Relaxed structures from a DFT study of an adlayer of CH3C on Ru/Si-terminated CsCl-type RuSi(110)

They can include metastable forms and reference structures, such as a clean host or a free molecule. Learned potentials proposed many of the starting structures, and made any amorphous part.

A slab (C20H30Ru32Si32), relaxed in rev-vdW-DF2 with the first 32 atoms held:
114
Lattice="10.1525 0 0 -3.3842 9.5719 0 0 0 25" pbc="T T F"
Ru 0.846 1.196 6
Si 3.384 1.196 6
Ru 5.922 1.196 6
Si 8.46 1.196 6
Si 0 3.59 6
Ru 2.538 3.59 6
Si 5.076 3.59 6
Ru 7.614 3.59 6
Ru -0.846 5.982 6
Si 1.692 5.982 6
Ru 4.23 5.982 6
Si 6.768 5.982 6
Si -1.692 8.375 6
Ru 0.846 8.375 6
Si 3.384 8.375 6
Ru 5.922 8.375 6
Si 0 0 8.072
Ru 2.538 0 8.072
Si 5.076 0 8.072
Ru 7.614 0 8.072
Ru -0.846 2.393 8.072
Si 1.692 2.393 8.072
Ru 4.23 2.393 8.072
Si 6.768 2.393 8.072
Si -1.692 4.786 8.072
Ru 0.846 4.786 8.072
Si 3.384 4.786 8.072
Ru 5.922 4.786 8.072
Ru -2.538 7.179 8.072
Si 0 7.179 8.072
Ru 2.538 7.179 8.072
Si 5.076 7.179 8.072
Ru 0.871 1.189 10.138
Si 3.354 1.214 10.143
Ru 7.651 3.544 10.121
Si -0.013 3.572 10.148
Ru 2.527 3.614 10.095
Si 5.052 3.602 10.054
Si 1.701 5.955 10.133
Ru 4.195 6.012 10.059
Si 6.733 6.004 10.059
Si -1.725 8.405 10.148
Si 3.417 8.371 10.137
Ru 5.909 8.377 10.099
Ru 5.923 1.16 10.217
Si 8.474 1.201 10.158
Ru -0.829 6.005 10.187
Ru 0.852 8.367 10.307
Ru 5.889 4.784 11.938
Ru 4.129 2.367 12.117
Si 8.235 4.925 12.092
Ru -2.539 7.295 12.141
Ru -0.76 2.305 12.214
Si 6.587 2.53 12.208
Ru 0.956 4.715 12.215
Ru 2.684 7.033 12.239
Ru 4.351 9.442 12.24
Ru 2.462 0.075 12.314
Si 3.418 4.675 12.33
Si 0.001 7.126 12.258
Si 5.173 7.114 12.35
Si 1.752 9.562 12.252
Si 0.004 0.016 12.539
Si 1.644 2.361 12.48
C -0.818 4.133 13.292
C 7.728 1.709 13.361
C 4.49 5.744 13.377
C 4.028 0.844 13.478
C 2.533 3.581 13.515
C 1.16 6.332 13.489
C -1.129 7.951 13.497
C 5.963 8.278 13.542
C 2.873 8.7 13.467
C 0.752 1.259 13.651
C -1.23 4.495 14.693
C 5.012 5.26 14.722
H 4.976 4.159 14.763
H 7.848 4.303 14.835
H -1.126 5.576 14.828
H 6.066 5.553 14.847
C 4.126 1.073 14.942
C 7.62 1.717 14.853
C 2.933 8.507 14.931
C 2.49 3.684 15.015
C 1.214 6.235 14.971
C -1.17 8.12 14.97
C 5.887 8.066 15.034
C 0.612 1.389 15.145
H 6.574 1.651 15.18
H 4.613 2.034 15.157
H 3.442 7.568 15.158
H -1.889 8.893 15.244
H 8.173 0.893 15.317
H 8.02 2.621 15.309
H 0.742 5.33 15.343
H 2.245 6.221 15.327
H 5.097 7.379 15.31
H 3.147 1.059 15.429
H 0.036 2.288 15.389
H 1.463 3.634 15.379
H 2.915 4.61 15.386
H 6.804 7.631 15.438
H 1.943 8.393 15.376
H -0.209 8.477 15.356
H 4.717 0.316 15.462
H 3.037 2.893 15.52
H -0.687 4.008 15.523
H 0.729 7.062 15.492
H -1.437 7.207 15.526
H 3.452 9.295 15.475
H 0.089 0.557 15.614
H 4.469 5.633 15.611
H 5.679 8.979 15.6
H 1.564 1.49 15.676

A slab (C22H33Ru32Si32), relaxed in rev-vdW-DF2 with the first 32 atoms held:
119
Lattice="10.1525 0 0 -3.3842 9.5719 0 0 0 25" pbc="T T F"
Ru 0.846 1.196 6
Si 3.384 1.196 6
Ru 5.922 1.196 6
Si 8.46 1.196 6
Si 0 3.59 6
Ru 2.538 3.59 6
Si 5.076 3.59 6
Ru 7.614 3.59 6
Ru -0.846 5.982 6
Si 1.692 5.982 6
Ru 4.23 5.982 6
Si 6.768 5.982 6
Si -1.692 8.375 6
Ru 0.846 8.375 6
Si 3.384 8.375 6
Ru 5.922 8.375 6
Si 0 0 8.072
Ru 2.538 0 8.072
Si 5.076 0 8.072
Ru 7.614 0 8.072
Ru -0.846 2.393 8.072
Si 1.692 2.393 8.072
Ru 4.23 2.393 8.072
Si 6.768 2.393 8.072
Si -1.692 4.786 8.072
Ru 0.846 4.786 8.072
Si 3.384 4.786 8.072
Ru 5.922 4.786 8.072
Ru -2.538 7.179 8.072
Si 0 7.179 8.072
Ru 2.538 7.179 8.072
Si 5.076 7.179 8.072
Ru 0.857 1.194 10.147
Si 3.37 1.205 10.135
Si 8.486 1.193 10.116
Si -0.011 3.593 10.117
Ru 2.55 3.578 10.147
Si 5.039 3.602 10.101
Si 1.705 5.952 10.113
Ru 4.221 6.005 10.082
Si 6.74 6.007 10.058
Si -1.71 8.407 10.102
Si 3.399 8.367 10.101
Ru 5.904 8.38 10.081
Ru 7.611 3.564 10.177
Ru -0.814 5.983 10.177
Ru 5.914 1.186 10.285
Ru 0.85 8.381 10.285
Ru 5.809 4.741 12.076
Si 8.209 4.964 12.125
Ru -2.52 7.301 12.071
Ru -0.768 2.321 12.208
Si 6.782 2.418 12.214
Ru 0.937 4.712 12.208
Si 0.003 7.131 12.221
Ru 2.682 7.065 12.21
Si 5.181 7.1 12.239
Ru 4.373 9.459 12.205
Ru 2.448 0.079 12.282
Ru 4.129 2.452 12.29
Si 1.726 9.543 12.268
Si 0.031 0.045 12.401
Si 3.348 4.732 12.42
Si 1.665 2.392 12.474
C -0.809 4.152 13.286
C 7.895 1.567 13.43
C 4.334 5.939 13.398
C 1.164 6.348 13.447
C 6.026 8.268 13.385
C 2.889 8.713 13.445
C 3.975 0.784 13.488
C 5.671 3.231 13.483
C -1.114 7.939 13.477
C 0.773 1.234 13.601
C 2.502 3.597 13.594
C -1.174 4.405 14.718
C 6.276 8.029 14.843
C 7.968 1.465 14.9
H 7.96 4.058 14.903
H -1.19 5.482 14.913
C 4.482 5.944 14.89
C 1.304 6.162 14.905
C 2.987 8.705 14.921
C 3.948 0.741 14.966
C 5.658 3.371 14.957
H 6.692 7.029 14.979
C -1.102 7.951 14.96
C 0.621 1.345 15.096
C 2.384 3.524 15.094
H 2.347 5.983 15.146
H 8.508 0.565 15.188
H 5.523 5.854 15.183
H 4.02 8.636 15.248
H 7.01 8.7 15.242
H 2.942 0.889 15.348
H 4.647 3.503 15.341
H 6.26 4.218 15.306
H 0.727 5.326 15.289
H -0.088 7.949 15.344
H 6.001 0.046 15.377
H 6.993 1.344 15.361
H 4.585 1.487 15.442
H 0.17 2.301 15.355
H 8.439 2.315 15.392
H 1.341 3.516 15.397
H 3.995 5.116 15.378
H 4.099 6.847 15.355
H -1.608 7.095 15.422
H 2.447 7.893 15.396
H -1.533 8.861 15.379
H 0.861 9.345 15.36
H 6.052 2.501 15.484
H 2.84 2.622 15.492
H -0.535 3.95 15.495
H 1.015 7.013 15.527
H 5.418 8.103 15.515
H -0.024 0.607 15.555
H 1.549 1.301 15.666
H 2.809 4.342 15.667

A slab (C22H33Ru32Si32), relaxed in rev-vdW-DF2 with the first 32 atoms held:
119
Lattice="10.1525 0 0 -3.3842 9.5719 0 0 0 25" pbc="T T F"
Ru 0.846 1.196 6
Si 3.384 1.196 6
Ru 5.922 1.196 6
Si 8.46 1.196 6
Si 0 3.59 6
Ru 2.538 3.59 6
Si 5.076 3.59 6
Ru 7.614 3.59 6
Ru -0.846 5.982 6
Si 1.692 5.982 6
Ru 4.23 5.982 6
Si 6.768 5.982 6
Si -1.692 8.375 6
Ru 0.846 8.375 6
Si 3.384 8.375 6
Ru 5.922 8.375 6
Si 0 0 8.072
Ru 2.538 0 8.072
Si 5.076 0 8.072
Ru 7.614 0 8.072
Ru -0.846 2.393 8.072
Si 1.692 2.393 8.072
Ru 4.23 2.393 8.072
Si 6.768 2.393 8.072
Si -1.692 4.786 8.072
Ru 0.846 4.786 8.072
Si 3.384 4.786 8.072
Ru 5.922 4.786 8.072
Ru -2.538 7.179 8.072
Si 0 7.179 8.072
Ru 2.538 7.179 8.072
Si 5.076 7.179 8.072
Ru 0.855 1.174 10.082
Si 3.372 1.228 10.113
Si 8.489 1.173 10.059
Si 0.037 3.579 10.101
Ru 2.526 3.602 10.147
Si 5.088 3.587 10.117
Si 1.706 5.976 10.135
Ru 4.219 5.986 10.148
Si 6.743 5.987 10.115
Si 3.402 8.346 10.102
Si -1.706 8.386 10.101
Ru 5.941 8.372 10.081
Ru 5.891 1.198 10.177
Ru 7.619 3.618 10.177
Ru -0.837 5.995 10.284
Ru 0.842 8.373 10.285
Si 7.02 2.218 12.126
Ru -0.731 2.443 12.077
Ru 4.213 9.454 12.07
Ru 2.395 0.118 12.21
Si 5.073 0.051 12.221
Si 10.05 0.084 12.238
Ru 4.141 2.471 12.208
Si 8.447 4.764 12.214
Ru 5.845 4.863 12.208
Ru 7.473 7.296 12.205
Ru 0.949 4.732 12.29
Ru 2.63 7.106 12.282
Si -0.034 7.212 12.268
Si 1.729 2.451 12.421
Si 5.046 7.138 12.399
Si 3.412 4.792 12.474
C 5.887 3.032 13.286
C 3.913 0.837 13.447
C 0.743 1.245 13.398
C 7.336 5.616 13.43
C -1.197 8.043 13.446
C 5.82 8.487 13.383
C -0.593 3.953 13.483
C 1.102 6.4 13.488
C 2.806 8.818 13.479
C 2.574 3.588 13.594
C 4.304 5.95 13.601
C 6.25 2.782 14.718
C 5.568 8.729 14.839
C 3.769 1.027 14.905
C 0.592 1.243 14.891
H 6.265 1.706 14.918
H 7.27 3.129 14.902
C 7.263 5.721 14.9
C -1.298 8.055 14.922
H 8.543 0.161 14.973
C -0.578 3.82 14.957
C 1.13 6.453 14.965
C 2.794 8.814 14.963
H 2.727 1.216 15.14
C 2.692 3.667 15.094
C 4.458 5.844 15.096
H -0.449 1.344 15.181
H 6.723 6.619 15.187
H -2.333 8.117 15.244
H 4.826 8.063 15.233
H 4.353 1.858 15.29
H 8.967 2.981 15.314
H 0.433 3.682 15.34
H 2.137 6.309 15.348
H 1.781 8.828 15.348
H 6.693 0.097 15.418
H 0.966 0.338 15.358
H 1.085 2.068 15.379
H 3.735 3.669 15.398
H 4.906 4.889 15.359
H 6.796 4.871 15.394
H 0.495 5.71 15.448
H -1.913 5.844 15.36
H -0.922 7.149 15.384
H 0.833 7.424 15.35
H 3.218 7.904 15.388
H -0.768 8.876 15.395
H 4.046 0.174 15.53
H 5.612 3.241 15.494
H 2.243 4.576 15.485
H -0.961 4.697 15.48
H 6.422 8.649 15.516
H 5.104 6.582 15.552
H 2.26 2.856 15.672
H 3.53 5.893 15.666

A slab (C24H36Ru32Si32), relaxed in rev-vdW-DF2 with the first 32 atoms held:
124
Lattice="10.1525 0 0 -3.3842 9.5719 0 0 0 25" pbc="T T F"
Ru 0.846 1.196 6
Si 3.384 1.196 6
Ru 5.922 1.196 6
Si 8.46 1.196 6
Si 0 3.59 6
Ru 2.538 3.59 6
Si 5.076 3.59 6
Ru 7.614 3.59 6
Ru -0.846 5.982 6
Si 1.692 5.982 6
Ru 4.23 5.982 6
Si 6.768 5.982 6
Si -1.692 8.375 6
Ru 0.846 8.375 6
Si 3.384 8.375 6
Ru 5.922 8.375 6
Si 0 0 8.072
Ru 2.538 0 8.072
Si 5.076 0 8.072
Ru 7.614 0 8.072
Ru -0.846 2.393 8.072
Si 1.692 2.393 8.072
Ru 4.23 2.393 8.072
Si 6.768 2.393 8.072
Si -1.692 4.786 8.072
Ru 0.846 4.786 8.072
Si 3.384 4.786 8.072
Ru 5.922 4.786 8.072
Ru -2.538 7.179 8.072
Si 0 7.179 8.072
Ru 2.538 7.179 8.072
Si 5.076 7.179 8.072
Ru 0.852 1.196 10.111
Si 3.368 1.21 10.09
Si 8.483 1.184 10.096
Si 0.019 3.578 10.091
Ru 2.533 3.592 10.111
Si 5.056 3.604 10.096
Si 1.715 5.97 10.096
Ru 4.236 5.981 10.111
Si 6.752 5.996 10.09
Si -1.713 8.39 10.096
Si 3.403 8.364 10.091
Ru 5.917 8.378 10.111
Ru 5.925 1.207 10.255
Ru 7.615 3.582 10.255
Ru -0.843 5.993 10.255
Ru 0.847 8.368 10.255
Si 5.079 0.002 12.167
Ru 2.412 0.099 12.204
Ru -0.719 2.285 12.194
Ru 4.109 2.508 12.193
Ru 0.977 4.693 12.205
Si -1.689 4.788 12.167
Ru 5.796 4.885 12.204
Ru 2.665 7.071 12.194
Ru 7.493 7.294 12.194
Ru 4.361 9.479 12.205
Si 6.771 2.395 12.255
Si 0.003 7.181 12.255
Si 1.695 2.397 12.402
Si 5.079 7.182 12.402
Si 0.003 0.003 12.455
Si 3.387 4.789 12.456
C 3.95 0.813 13.369
C 7.92 1.57 13.432
C 5.623 3.223 13.431
C -0.56 3.979 13.371
C 7.334 5.599 13.369
C 1.152 6.356 13.431
C -1.145 8.008 13.431
C 2.824 8.765 13.371
C 0.888 1.19 13.542
C 2.502 3.602 13.543
C 4.272 5.977 13.542
C 5.887 8.388 13.542
C 4.183 0.99 14.812
C -0.791 3.812 14.816
C 7.567 5.775 14.813
C 2.593 8.598 14.816
C 7.987 1.469 14.91
C 5.559 3.331 14.909
C 1.221 6.253 14.91
C -1.207 8.115 14.909
C 1.079 1.135 15.035
H 5.246 1.11 14.963
C 2.314 3.66 15.036
H 8.3 3.692 14.971
H -1.523 5.896 14.964
C 4.464 5.923 15.035
C 5.698 8.449 15.035
H 1.53 8.478 14.97
H 3.731 1.894 15.184
H -0.336 2.912 15.197
H 7.114 6.679 15.186
H 3.046 7.697 15.197
H 7.484 0.59 15.28
H 2.128 1.216 15.283
H 9.009 1.392 15.261
H 4.537 3.414 15.262
H 1.266 3.583 15.286
H 6.066 4.21 15.273
H 0.718 5.373 15.279
H 5.512 6.004 15.283
H 2.244 6.174 15.259
H -2.229 8.197 15.264
H 4.65 8.369 15.285
H -0.7 8.993 15.274
H 0.748 0.218 15.493
H 3.886 0.198 15.501
H 7.561 2.305 15.457
H 5.982 2.496 15.46
H -0.493 4.611 15.496
H 2.649 4.578 15.49
H 4.131 5.008 15.495
H 7.269 4.982 15.5
H 0.797 7.088 15.458
H -0.783 7.279 15.458
H 2.89 9.396 15.496
H 6.03 9.368 15.487
H 0.608 1.924 15.621
H 2.784 2.873 15.624
H 3.993 6.713 15.62
H 6.171 7.663 15.625
